Relaxed structures from a DFT study of an adlayer of atomic F on Mo/Si-terminated tetragonal MoSi2(110)

They can include metastable forms and reference structures, such as a clean host or a free molecule. Learned potentials proposed many of the starting structures, and made any amorphous part.

A slab (F22Mo28Si56), relaxed in rev-vdW-DF2 with the first 42 atoms held:
106
Lattice="12.0174 0 0 -6.0044 10.4182 0 0 0 22.5" pbc="T T F"
Si 10.746 0.245 6
Mo 8.155 0.744 6
Si 5.564 1.243 6
Si 3.021 1.733 6
Mo 0.43 2.232 6
Si 9.857 2.732 6
Si 7.314 3.222 6
Mo 4.723 3.721 6
Si 2.132 4.22 6
Si -0.411 4.71 6
Mo -3.002 5.209 6
Si 6.424 5.708 6
Si 3.881 6.198 6
Mo 1.29 6.697 6
Si -1.301 7.197 6
Si -3.844 7.686 6
Mo 5.583 8.186 6
Si 2.992 8.685 6
Si 0.449 9.175 6
Mo -2.142 9.674 6
Si -4.733 10.173 6
Mo 0 0 8.274
Si 9.426 0.499 8.274
Si 6.884 0.989 8.274
Mo 4.293 1.488 8.274
Si 1.702 1.988 8.274
Si -0.841 2.477 8.274
Mo 8.585 2.977 8.274
Si 5.994 3.476 8.274
Si 3.451 3.966 8.274
Mo 0.86 4.465 8.274
Si -1.731 4.964 8.274
Si 7.744 5.454 8.274
Mo 5.153 5.953 8.274
Si 2.562 6.452 8.274
Si 0.019 6.942 8.274
Mo -2.572 7.441 8.274
Si 6.854 7.941 8.274
Si 4.312 8.431 8.274
Mo 1.721 8.93 8.274
Si -0.871 9.429 8.274
Si -3.413 9.919 8.274
Mo -2.153 9.673 10.433
Si 10.778 0.226 10.536
Si 5.54 1.202 10.498
Si 2.967 1.705 10.55
Si 9.848 2.73 10.55
Si 7.31 3.238 10.531
Mo 4.715 3.715 10.502
Si -0.387 4.758 10.498
Mo 9.005 5.204 10.539
Si 3.899 6.171 10.535
Si -1.325 7.229 10.507
Mo 5.581 8.167 10.468
Si 3.008 8.705 10.504
Mo 8.163 0.767 10.56
Mo 0.408 2.27 10.553
Si 2.121 4.191 10.65
Si 6.415 5.678 10.554
Mo 1.305 6.679 10.572
Si 0.449 9.2 10.642
Si -4.73 10.15 10.649
Si -3.863 7.762 10.668
Si 5.952 3.232 12.608
Si -1.722 4.798 12.598
Si -0.065 7.431 12.599
Si 4.406 8.303 12.613
Si 6.673 0.752 12.718
Mo 4.28 1.372 12.676
Si 7.618 6.071 12.71
Si 9.513 0.58 12.767
Si -0.858 2.379 12.813
Si 2.634 6.327 12.754
Mo -2.491 7.528 12.819
Si -3.347 9.833 12.797
Mo 11.949 0.053 12.886
Mo 8.64 2.93 12.875
Mo 5.098 5.891 12.878
Mo 1.874 8.945 12.854
Mo 0.875 4.523 12.963
Si 1.806 1.992 13.091
Si 3.42 3.86 13.097
F 7.914 4.805 13.811
F 0.191 6.558 14
F 7.246 1.495 14.14
F 5.878 3.963 14.088
F -1.896 5.595 14.058
F 5.14 8.748 14.062
Si -1.213 9.501 14.074
F -4.461 9.743 14.104
F -0.408 3.12 14.248
F 2.441 7.28 14.204
F 2.977 10.227 14.229
F 0.462 9.211 14.539
F 4.511 1.662 14.624
F 11.5 0.655 14.691
F 1.787 1.894 14.701
F 9.203 2.912 14.698
F 3.595 4.01 14.688
F 5.069 6.348 14.696
F 1.356 4.669 14.778
Si -3.236 7.534 15.496
F -1.616 9.77 15.596
F 7.755 6.339 15.757
F -1.883 7.11 16.228
F -3.889 8.73 16.305

A slab (F22Mo28Si56), relaxed in rev-vdW-DF2 with the first 42 atoms held:
106
Lattice="12.0174 0 0 -6.0044 10.4182 0 0 0 22.5" pbc="T T F"
Si 10.746 0.245 6
Mo 8.155 0.744 6
Si 5.564 1.243 6
Si 3.021 1.733 6
Mo 0.43 2.232 6
Si 9.857 2.732 6
Si 7.314 3.222 6
Mo 4.723 3.721 6
Si 2.132 4.22 6
Si -0.411 4.71 6
Mo -3.002 5.209 6
Si 6.424 5.708 6
Si 3.881 6.198 6
Mo 1.29 6.697 6
Si -1.301 7.197 6
Si -3.844 7.686 6
Mo 5.583 8.186 6
Si 2.992 8.685 6
Si 0.449 9.175 6
Mo -2.142 9.674 6
Si -4.733 10.173 6
Mo 0 0 8.274
Si 9.426 0.499 8.274
Si 6.884 0.989 8.274
Mo 4.293 1.488 8.274
Si 1.702 1.988 8.274
Si -0.841 2.477 8.274
Mo 8.585 2.977 8.274
Si 5.994 3.476 8.274
Si 3.451 3.966 8.274
Mo 0.86 4.465 8.274
Si -1.731 4.964 8.274
Si 7.744 5.454 8.274
Mo 5.153 5.953 8.274
Si 2.562 6.452 8.274
Si 0.019 6.942 8.274
Mo -2.572 7.441 8.274
Si 6.854 7.941 8.274
Si 4.312 8.431 8.274
Mo 1.721 8.93 8.274
Si -0.871 9.429 8.274
Si -3.413 9.919 8.274
Si 10.721 0.222 10.532
Mo 8.141 0.753 10.541
Si 5.544 1.252 10.527
Mo 0.435 2.237 10.538
Si 9.836 2.717 10.549
Mo 4.754 3.706 10.491
Si -0.398 4.71 10.541
Mo -2.992 5.21 10.519
Si 6.442 5.719 10.501
Mo 1.276 6.706 10.478
Si -1.299 7.22 10.514
Si -3.819 7.667 10.499
Mo 5.59 8.201 10.544
Mo -2.152 9.681 10.464
Si 3.037 1.786 10.552
Si 7.304 3.209 10.597
Si 3.855 6.183 10.623
Si 2.953 8.671 10.587
Si 0.415 9.175 10.57
Si -4.715 10.18 10.563
Si 2.191 4.23 10.684
Si 0.054 6.836 12.642
Si 7.154 8.258 12.594
Si 6.793 0.943 12.745
Si 1.774 1.57 12.686
Si 7.672 5.243 12.665
Mo 5.27 6.013 12.7
Si 9.439 0.404 12.772
Mo 4.325 1.427 12.768
Si -0.878 2.499 12.763
Mo 0.785 4.42 12.777
Si -1.625 4.958 12.842
Mo -2.45 7.424 12.811
Si 4.007 8.093 12.818
Si -0.956 9.436 12.806
Mo 5.964 10.405 12.782
Mo 1.682 8.964 12.937
Mo 8.654 2.99 12.986
Si 5.949 3.529 13.041
Si 3.351 4.73 13.086
Si -3.292 9.867 13.626
F 3.645 3.264 13.863
F 6.518 7.447 13.946
F 1.476 2.642 13.97
F 4.775 9.001 14.044
F 8.322 5.941 14.057
F 0.768 7.173 14.108
F 2.156 5.158 14.237
F 7.238 1.388 14.271
F -0.181 9.382 14.305
F 9.469 0.789 14.36
F -0.878 2.51 14.393
F -0.874 4.925 14.377
F 0.335 0.331 14.647
F 4.591 1.219 14.68
F 6.055 3.487 14.667
F -1.927 7.502 14.667
F 2.313 9.016 14.723
F 8.71 3.543 14.78
F -3.371 9.813 15.21
Si 4.863 5.761 15.372
F 4.107 7.102 15.795
F 6.305 5.836 16.034
F 4.057 4.601 16.102

A slab (F22Mo28Si56), relaxed in rev-vdW-DF2 with the first 42 atoms held:
106
Lattice="12.0174 0 0 -6.0044 10.4182 0 0 0 22.5" pbc="T T F"
Si 10.746 0.245 6
Mo 8.155 0.744 6
Si 5.564 1.243 6
Si 3.021 1.733 6
Mo 0.43 2.232 6
Si 9.857 2.732 6
Si 7.314 3.222 6
Mo 4.723 3.721 6
Si 2.132 4.22 6
Si -0.411 4.71 6
Mo -3.002 5.209 6
Si 6.424 5.708 6
Si 3.881 6.198 6
Mo 1.29 6.697 6
Si -1.301 7.197 6
Si -3.844 7.686 6
Mo 5.583 8.186 6
Si 2.992 8.685 6
Si 0.449 9.175 6
Mo -2.142 9.674 6
Si -4.733 10.173 6
Mo 0 0 8.274
Si 9.426 0.499 8.274
Si 6.884 0.989 8.274
Mo 4.293 1.488 8.274
Si 1.702 1.988 8.274
Si -0.841 2.477 8.274
Mo 8.585 2.977 8.274
Si 5.994 3.476 8.274
Si 3.451 3.966 8.274
Mo 0.86 4.465 8.274
Si -1.731 4.964 8.274
Si 7.744 5.454 8.274
Mo 5.153 5.953 8.274
Si 2.562 6.452 8.274
Si 0.019 6.942 8.274
Mo -2.572 7.441 8.274
Si 6.854 7.941 8.274
Si 4.312 8.431 8.274
Mo 1.721 8.93 8.274
Si -0.871 9.429 8.274
Si -3.413 9.919 8.274
Mo 9.004 5.207 10.433
Si 10.77 0.293 10.498
Mo 8.145 0.739 10.539
Si 3.039 1.705 10.535
Si 9.833 2.764 10.507
Mo 4.721 3.702 10.468
Si 2.148 4.24 10.504
Si 3.913 6.179 10.536
Si -1.325 7.155 10.498
Si -3.897 7.658 10.55
Si 2.983 8.683 10.55
Si 0.446 9.191 10.531
Mo -2.15 9.668 10.502
Si 5.555 1.213 10.554
Mo 0.445 2.214 10.572
Si -0.412 4.735 10.642
Si 6.427 5.686 10.649
Mo 1.298 6.72 10.56
Mo 5.561 8.222 10.553
Si -4.744 10.144 10.65
Si 7.294 3.296 10.668
Si 9.436 0.333 12.598
Si -0.925 2.965 12.599
Si 3.545 3.837 12.612
Si -0.913 9.184 12.608
Si 6.758 1.605 12.71
Si -0.191 6.705 12.718
Mo -2.585 7.325 12.677
Si 1.774 1.861 12.754
Mo 8.666 3.062 12.819
Si 7.81 5.367 12.796
Si 2.649 6.534 12.767
Si 4.296 8.332 12.813
Mo 4.238 1.425 12.877
Mo 1.014 4.48 12.854
Mo 5.085 6.006 12.886
Mo 1.775 8.883 12.875
Mo 0.015 0.058 12.963
Si 6.958 7.945 13.092
Si -3.445 9.813 13.098
F 7.054 0.339 13.81
F -0.669 2.094 14.002
F 9.262 1.129 14.058
F 4.279 4.282 14.061
Si -2.074 5.036 14.072
F 6.696 5.276 14.102
F 0.382 7.448 14.14
F -0.988 9.917 14.087
F 1.581 2.815 14.204
F 2.117 5.762 14.229
F 4.744 9.072 14.249
F -0.398 4.747 14.539
F -2.351 7.617 14.623
F 4.211 1.884 14.695
F 4.637 6.607 14.692
F 6.941 7.847 14.702
F 2.338 8.865 14.698
F -3.27 9.963 14.689
F 0.495 0.203 14.779
Si 7.923 3.064 15.495
F -2.477 5.304 15.594
F 6.896 1.869 15.76
F 9.277 2.643 16.227
F 7.269 4.26 16.302

A slab (F22Mo28Si56), relaxed in rev-vdW-DF2 with the first 42 atoms held:
106
Lattice="12.0174 0 0 -6.0044 10.4182 0 0 0 22.5" pbc="T T F"
Si 10.746 0.245 6
Mo 8.155 0.744 6
Si 5.564 1.243 6
Si 3.021 1.733 6
Mo 0.43 2.232 6
Si 9.857 2.732 6
Si 7.314 3.222 6
Mo 4.723 3.721 6
Si 2.132 4.22 6
Si -0.411 4.71 6
Mo -3.002 5.209 6
Si 6.424 5.708 6
Si 3.881 6.198 6
Mo 1.29 6.697 6
Si -1.301 7.197 6
Si -3.844 7.686 6
Mo 5.583 8.186 6
Si 2.992 8.685 6
Si 0.449 9.175 6
Mo -2.142 9.674 6
Si -4.733 10.173 6
Mo 0 0 8.274
Si 9.426 0.499 8.274
Si 6.884 0.989 8.274
Mo 4.293 1.488 8.274
Si 1.702 1.988 8.274
Si -0.841 2.477 8.274
Mo 8.585 2.977 8.274
Si 5.994 3.476 8.274
Si 3.451 3.966 8.274
Mo 0.86 4.465 8.274
Si -1.731 4.964 8.274
Si 7.744 5.454 8.274
Mo 5.153 5.953 8.274
Si 2.562 6.452 8.274
Si 0.019 6.942 8.274
Mo -2.572 7.441 8.274
Si 6.854 7.941 8.274
Si 4.312 8.431 8.274
Mo 1.721 8.93 8.274
Si -0.871 9.429 8.274
Si -3.413 9.919 8.274
Mo 5.56 8.186 10.424
Mo 8.147 0.748 10.476
Mo 0.453 2.252 10.547
Si 9.835 2.76 10.523
Mo 4.734 3.709 10.48
Si -0.397 4.701 10.543
Mo -3.005 5.217 10.531
Si 6.411 5.736 10.483
Si 3.863 6.172 10.505
Mo 1.293 6.697 10.543
Si -4.753 10.168 10.537
Si 10.705 0.256 10.558
Si 5.568 1.243 10.574
Si 3.056 1.738 10.6
Si 7.292 3.229 10.581
Si 2.157 4.2 10.614
Si -1.305 7.171 10.595
Si -3.883 7.699 10.612
Si 2.988 8.708 10.565
Si 0.482 9.162 10.556
Mo -2.136 9.688 10.625
Si 4.366 8.249 12.566
Si 7.086 0.962 12.736
Si -1.098 2.177 12.654
Si -1.638 5.049 12.733
Si 7.601 5.452 12.654
Mo 5.168 5.952 12.695
Si 2.608 6.214 12.747
Si -0.776 9.162 12.725
Mo 5.974 10.402 12.661
Si 1.832 2.002 12.845
Mo 8.536 3.048 12.778
Mo 0.829 4.437 12.806
Mo -2.612 7.41 12.833
Si -3.659 9.811 12.815
Si 5.929 3.496 12.871
Mo 1.713 8.892 12.867
Mo 4.456 1.512 13.053
Si 3.506 3.944 13.338
Si -0.061 6.913 13.259
Si 6.729 7.984 13.353
F 3.998 9.57 13.621
F 8.104 1.349 14.114
F -0.427 2.854 14.055
F -2.264 4.315 14.174
F 8.115 5.936 14.186
F 2.439 7.076 14.196
F -0.945 9.954 14.168
F 6.846 3.462 14.327
F -3.297 10.165 14.368
F 1.802 1.969 14.485
F 5.235 5.924 14.649
F 1.038 4.755 14.69
F -2.442 7.865 14.687
F 1.578 9.386 14.694
F 4.767 1.817 14.879
F 3.478 4.056 14.936
F -0.037 7.016 14.86
F -0.113 0.247 15.015
F 6.752 8.087 14.966
F 10.172 1.446 16.43
Si 11.198 0.261 16.462
F 4.463 9.311 16.654
F 0.294 0.488 17.531

A slab (F22Mo28Si56), relaxed in rev-vdW-DF2 with the first 42 atoms held:
106
Lattice="12.0174 0 0 -6.0044 10.4182 0 0 0 22.5" pbc="T T F"
Si 10.746 0.245 6
Mo 8.155 0.744 6
Si 5.564 1.243 6
Si 3.021 1.733 6
Mo 0.43 2.232 6
Si 9.857 2.732 6
Si 7.314 3.222 6
Mo 4.723 3.721 6
Si 2.132 4.22 6
Si -0.411 4.71 6
Mo -3.002 5.209 6
Si 6.424 5.708 6
Si 3.881 6.198 6
Mo 1.29 6.697 6
Si -1.301 7.197 6
Si -3.844 7.686 6
Mo 5.583 8.186 6
Si 2.992 8.685 6
Si 0.449 9.175 6
Mo -2.142 9.674 6
Si -4.733 10.173 6
Mo 0 0 8.274
Si 9.426 0.499 8.274
Si 6.884 0.989 8.274
Mo 4.293 1.488 8.274
Si 1.702 1.988 8.274
Si -0.841 2.477 8.274
Mo 8.585 2.977 8.274
Si 5.994 3.476 8.274
Si 3.451 3.966 8.274
Mo 0.86 4.465 8.274
Si -1.731 4.964 8.274
Si 7.744 5.454 8.274
Mo 5.153 5.953 8.274
Si 2.562 6.452 8.274
Si 0.019 6.942 8.274
Mo -2.572 7.441 8.274
Si 6.854 7.941 8.274
Si 4.312 8.431 8.274
Mo 1.721 8.93 8.274
Si -0.871 9.429 8.274
Si -3.413 9.919 8.274
Si 10.768 0.264 10.545
Mo 8.16 0.764 10.51
Si 3.027 1.739 10.532
Mo 0.444 2.229 10.505
Mo 4.689 3.707 10.484
Mo -3.016 5.232 10.542
Si 6.401 5.62 10.54
Si 3.87 6.179 10.499
Si -3.839 7.756 10.544
Mo 5.591 8.18 10.491
Si 3.002 8.66 10.492
Mo -2.139 9.681 10.486
Si 5.578 1.294 10.554
Si 9.846 2.75 10.552
Si 2.129 4.197 10.584
Si -0.444 4.715 10.551
Mo 1.273 6.693 10.561
Si -1.324 7.219 10.569
Si 0.448 9.195 10.581
Si -4.753 10.157 10.56
Si 7.279 3.231 10.69
Si 7.271 6.781 12.594
Si 4.41 8.553 12.62
Si -3.373 10.052 12.648
Si 6.814 0.748 12.683
Mo 4.264 1.463 12.748
Mo 5.076 5.935 12.711
Si 2.608 6.178 12.66
Si -0.034 7.179 12.72
Mo 1.863 8.9 12.74
Si 9.547 0.455 12.789
Si 1.783 2.127 12.788
Si -0.899 2.474 12.775
Mo 8.658 2.837 12.817
Mo 0.755 4.443 12.799
Si -1.83 4.992 12.836
Mo 0.034 0.068 12.852
Mo -2.418 7.565 12.931
Si 6.326 3.971 13.121
Si 3.407 3.963 13.177
Si -0.672 9.449 13.458
F 5.566 2.758 14.004
F 2.383 7.099 14.044
F 7.52 1.439 14.11
F 0.277 6.22 14.08
F 7.987 6.771 14.133
F 4.723 7.726 14.05
F -3.237 9.278 14.129
F 1.167 1.451 14.239
F 10.217 0.23 14.338
F 10.361 2.607 14.323
F 7.612 4.037 14.258
F 6.459 9.351 14.325
F -2.101 4.991 14.437
F 3.832 1.192 14.632
F 0.627 3.881 14.638
F 2.013 9.434 14.609
F -1.73 7.457 14.73
F 3.275 3.823 14.793
F -0.545 9.621 15.035
Si 5.191 5.545 15.449
F 6.263 6.606 15.95
F 3.807 6.052 16.036
F 5.591 4.188 16.168

A slab (F22Mo28Si56), relaxed in rev-vdW-DF2 with the first 42 atoms held:
106
Lattice="12.0174 0 0 -6.0044 10.4182 0 0 0 22.5" pbc="T T F"
Si 10.746 0.245 6
Mo 8.155 0.744 6
Si 5.564 1.243 6
Si 3.021 1.733 6
Mo 0.43 2.232 6
Si 9.857 2.732 6
Si 7.314 3.222 6
Mo 4.723 3.721 6
Si 2.132 4.22 6
Si -0.411 4.71 6
Mo -3.002 5.209 6
Si 6.424 5.708 6
Si 3.881 6.198 6
Mo 1.29 6.697 6
Si -1.301 7.197 6
Si -3.844 7.686 6
Mo 5.583 8.186 6
Si 2.992 8.685 6
Si 0.449 9.175 6
Mo -2.142 9.674 6
Si -4.733 10.173 6
Mo 0 0 8.274
Si 9.426 0.499 8.274
Si 6.884 0.989 8.274
Mo 4.293 1.488 8.274
Si 1.702 1.988 8.274
Si -0.841 2.477 8.274
Mo 8.585 2.977 8.274
Si 5.994 3.476 8.274
Si 3.451 3.966 8.274
Mo 0.86 4.465 8.274
Si -1.731 4.964 8.274
Si 7.744 5.454 8.274
Mo 5.153 5.953 8.274
Si 2.562 6.452 8.274
Si 0.019 6.942 8.274
Mo -2.572 7.441 8.274
Si 6.854 7.941 8.274
Si 4.312 8.431 8.274
Mo 1.721 8.93 8.274
Si -0.871 9.429 8.274
Si -3.413 9.919 8.274
Mo 8.17 0.749 10.518
Si 5.576 1.251 10.536
Si 9.836 2.733 10.516
Mo 4.726 3.697 10.512
Si -0.439 4.728 10.53
Mo -3.003 5.215 10.486
Si 3.896 6.183 10.539
Si -1.336 7.21 10.548
Si -3.813 7.63 10.494
Mo 5.574 8.205 10.513
Si 2.985 8.663 10.515
Mo -2.144 9.678 10.492
Si -4.714 10.224 10.525
Si 10.754 0.265 10.554
Si 3.056 1.748 10.569
Mo 0.439 2.216 10.579
Si 7.296 3.228 10.613
Si 2.142 4.232 10.588
Mo 1.272 6.721 10.567
Si 0.438 9.197 10.582
Si 6.434 5.676 10.668
Si 6.993 8.176 12.462
Si 6.829 0.812 12.709
Si -0.939 2.564 12.726
Mo 8.601 2.904 12.73
Mo 0.76 4.522 12.747
Si 2.608 6.224 12.676
Si -0.127 7.258 12.694
Si 4.339 8.644 12.709
Mo 1.789 8.927 12.746
Si -3.3 10.002 12.738
Mo 4.293 1.445 12.804
Si 1.863 2.245 12.767
Si 5.976 3.831 12.842
Si -1.849 4.939 12.767
Mo 5.047 6.011 12.845
Si 9.505 0.521 12.894
Mo -2.593 7.465 12.895
Mo -5.895 10.389 12.987
Si 3.337 4.083 13.37
Si -0.755 9.448 13.438
F 7.008 6.94 13.609
F 7.345 4.246 13.794
F 7.498 1.532 14.141
F 5.506 2.778 14.071
F 0.078 6.422 14.118
F 2.321 7.109 14.07
F 4.679 7.782 14.142
F 1.353 1.532 14.192
F -0.877 2.288 14.33
F -2.377 4.368 14.274
F -3.244 9.219 14.259
F 9.834 0.35 14.49
F 0.698 4.116 14.63
F 1.763 9.423 14.632
F 3.857 1.148 14.685
F -2.511 6.822 14.66
F 6.296 9.741 14.751
F 3.225 3.847 14.964
F -0.768 9.287 15.025
Si 5.169 5.496 15.55
F 6.349 6.482 15.972
F 5.557 4.123 16.241
F 3.855 6.089 16.212

A slab (F22Mo28Si56), relaxed in rev-vdW-DF2 with the first 42 atoms held:
106
Lattice="12.0174 0 0 -6.0044 10.4182 0 0 0 22.5" pbc="T T F"
Si 10.746 0.245 6
Mo 8.155 0.744 6
Si 5.564 1.243 6
Si 3.021 1.733 6
Mo 0.43 2.232 6
Si 9.857 2.732 6
Si 7.314 3.222 6
Mo 4.723 3.721 6
Si 2.132 4.22 6
Si -0.411 4.71 6
Mo -3.002 5.209 6
Si 6.424 5.708 6
Si 3.881 6.198 6
Mo 1.29 6.697 6
Si -1.301 7.197 6
Si -3.844 7.686 6
Mo 5.583 8.186 6
Si 2.992 8.685 6
Si 0.449 9.175 6
Mo -2.142 9.674 6
Si -4.733 10.173 6
Mo 0 0 8.274
Si 9.426 0.499 8.274
Si 6.884 0.989 8.274
Mo 4.293 1.488 8.274
Si 1.702 1.988 8.274
Si -0.841 2.477 8.274
Mo 8.585 2.977 8.274
Si 5.994 3.476 8.274
Si 3.451 3.966 8.274
Mo 0.86 4.465 8.274
Si -1.731 4.964 8.274
Si 7.744 5.454 8.274
Mo 5.153 5.953 8.274
Si 2.562 6.452 8.274
Si 0.019 6.942 8.274
Mo -2.572 7.441 8.274
Si 6.854 7.941 8.274
Si 4.312 8.431 8.274
Mo 1.721 8.93 8.274
Si -0.871 9.429 8.274
Si -3.413 9.919 8.274
Mo -2.139 9.669 10.439
Mo 8.159 0.77 10.464
Si 3.057 1.727 10.544
Mo 4.723 3.716 10.538
Mo 8.996 5.216 10.469
Mo 1.286 6.669 10.536
Si -1.336 7.223 10.518
Si -3.831 7.694 10.519
Mo 5.594 8.185 10.547
Si 2.963 8.674 10.522
Si -4.728 10.174 10.518
Si 10.717 0.254 10.636
Si 5.575 1.255 10.552
Mo 0.43 2.214 10.598
Si 9.814 2.776 10.571
Si 7.333 3.199 10.568
Si 2.13 4.186 10.582
Si -0.478 4.658 10.604
Si 6.447 5.708 10.578
Si 3.888 6.215 10.554
Si 0.433 9.169 10.601
Si -0.206 6.607 12.541
Si 6.787 0.536 12.617
Si 4.212 8.867 12.613
Si -3.344 9.974 12.604
Mo 4.367 1.425 12.736
Si -1.13 2.169 12.693
Si 6.102 3.721 12.668
Si 2.569 6.085 12.738
Mo -2.56 7.58 12.72
Si 6.975 7.787 12.693
Mo 1.793 8.795 12.69
Mo 0.03 0.004 12.847
Si 1.88 1.976 12.786
Mo 0.812 4.396 12.803
Mo 5.131 5.952 12.766
Mo 8.584 3.179 13.008
Si 3.37 3.823 13.239
Si 7.808 5.631 13.28
Si -1.844 5.131 13.408
F -0.13 7.959 13.584
F 7.673 1.34 13.836
F 4.497 7.749 13.903
F 5.666 2.795 14.037
F -0.523 3.029 14.043
F 2.186 7.119 14.046
F 6.702 8.664 14.127
F 1.15 1.395 14.228
F 4.661 0.438 14.745
F 1.039 4.842 14.686
F 5.197 5.512 14.665
F 3.404 3.692 14.845
F 2.848 9.713 14.78
F 8.51 3.323 14.873
F 7.739 5.867 14.883
F -2.283 8.056 14.894
F -1.589 5.275 14.992
Si 4.379 10.364 14.951
F -3.436 10.033 15.156
F 10.092 1.342 15.646
Si -1.943 9.537 15.696
F -0.409 9.082 15.924
F 5.035 9.459 16.075
F -2.327 9.706 17.224

A slab (F24Mo28Si56), relaxed in rev-vdW-DF2 with the first 42 atoms held:
108
Lattice="12.0174 0 0 -6.0044 10.4182 0 0 0 22.5" pbc="T T F"
Si 10.746 0.245 6
Mo 8.155 0.744 6
Si 5.564 1.243 6
Si 3.021 1.733 6
Mo 0.43 2.232 6
Si 9.857 2.732 6
Si 7.314 3.222 6
Mo 4.723 3.721 6
Si 2.132 4.22 6
Si -0.411 4.71 6
Mo -3.002 5.209 6
Si 6.424 5.708 6
Si 3.881 6.198 6
Mo 1.29 6.697 6
Si -1.301 7.197 6
Si -3.844 7.686 6
Mo 5.583 8.186 6
Si 2.992 8.685 6
Si 0.449 9.175 6
Mo -2.142 9.674 6
Si -4.733 10.173 6
Mo 0 0 8.274
Si 9.426 0.499 8.274
Si 6.884 0.989 8.274
Mo 4.293 1.488 8.274
Si 1.702 1.988 8.274
Si -0.841 2.477 8.274
Mo 8.585 2.977 8.274
Si 5.994 3.476 8.274
Si 3.451 3.966 8.274
Mo 0.86 4.465 8.274
Si -1.731 4.964 8.274
Si 7.744 5.454 8.274
Mo 5.153 5.953 8.274
Si 2.562 6.452 8.274
Si 0.019 6.942 8.274
Mo -2.572 7.441 8.274
Si 6.854 7.941 8.274
Si 4.312 8.431 8.274
Mo 1.721 8.93 8.274
Si -0.871 9.429 8.274
Si -3.413 9.919 8.274
Mo 4.704 3.71 10.45
Mo 8.158 0.731 10.458
Si 5.577 1.246 10.506
Si 3.033 1.708 10.544
Si 6.406 5.698 10.503
Si 3.845 6.224 10.504
Mo 1.278 6.688 10.453
Si -3.826 7.715 10.498
Mo 5.596 8.216 10.516
Mo -2.142 9.692 10.464
Si 10.743 0.254 10.627
Mo 0.438 2.232 10.597
Si 9.807 2.777 10.619
Si 2.157 4.241 10.562
Si -0.406 4.676 10.601
Mo -3.006 5.222 10.557
Si -1.258 7.211 10.646
Si 2.923 8.656 10.556
Si 0.438 9.129 10.613
Si -4.702 10.174 10.594
Si 7.258 3.191 10.662
Si 6.948 0.964 12.585
Si 4.2 8.779 12.554
Si 10.789 2.047 12.722
Si 3.776 3.829 12.708
Si 7.507 5.311 12.671
Mo 5.179 5.948 12.669
Si 6.94 7.875 12.668
Mo 4.392 1.397 12.789
Si 1.899 2.139 12.812
Mo 0.966 4.496 12.756
Si -1.444 5.363 12.78
Mo -2.589 7.519 12.768
Mo 1.736 9.062 12.819
Si -0.911 9.347 12.787
Mo 8.44 2.911 12.878
Mo 6.004 10.383 12.978
Si -3.367 9.952 13.094
F 2.887 5.333 13.299
F -0.374 3.075 13.826
F 4.241 7.583 13.818
F -2.233 4.369 13.985
F 8.189 6.072 14.082
F 6.505 8.419 14.214
F 0.092 9.141 14.227
F 1.686 2.013 14.434
F 1.808 7.377 14.412
F 4.683 1.486 14.659
F 0.791 5.313 14.741
F -3.619 10.026 14.736
F 2.734 10.073 14.658
F 11.456 0.313 14.752
F 6.86 3.675 14.774
Si 8.505 1.306 14.939
Si 5.624 4.803 14.909
Si -2.113 7.92 15.286
F 4.441 4.016 15.649
F 7.156 1.195 15.782
Si 1.117 6.738 15.775
F -0.581 6.778 15.858
F 9.609 1.726 16.005
F 6.176 5.801 16.024
F -1.559 9.14 16.132
F -3.096 7.168 16.279
F 1.251 8.09 16.618
F 1.966 5.786 16.709
